Relaxed point defects in ScTb2Ni2 (R-3)

Each is one defect in a periodic cell, named by the atoms that it adds and removes. Nearby atoms may have rearranged, and its site needn't be the most stable one. Unless it was free, the lattice is the bulk crystal's, which may come from another functional.

One interstitial H atom (HNi6Sc3Tb6), relaxed in r2SCAN with the lattice free:
16
Lattice="-4.1573 2.4002 5.1977 -4.1573 -2.4002 -5.1977 0 -4.8004 5.1977" pbc="T T T"
Sc -4.183 -2.412 -2.09
Sc -0.026 -0.012 0.004
Tb -3.257 -4.293 1.138
Tb -6.275 -2.273 1.138
Tb -3.017 -0.67 1.138
Ni -5.759 -5.46 1.596
Ni -0.755 -2.253 1.596
Ni -6.035 0.478 1.596
H -4.183 -2.412 2.603
Ni -2.331 -5.301 3.611
Ni -7.611 -2.571 3.611
Ni -2.606 0.636 3.611
Tb -5.349 -4.154 4.068
Tb -2.091 -2.55 4.068
Tb -5.109 -0.531 4.068
Sc -4.183 -2.412 7.296
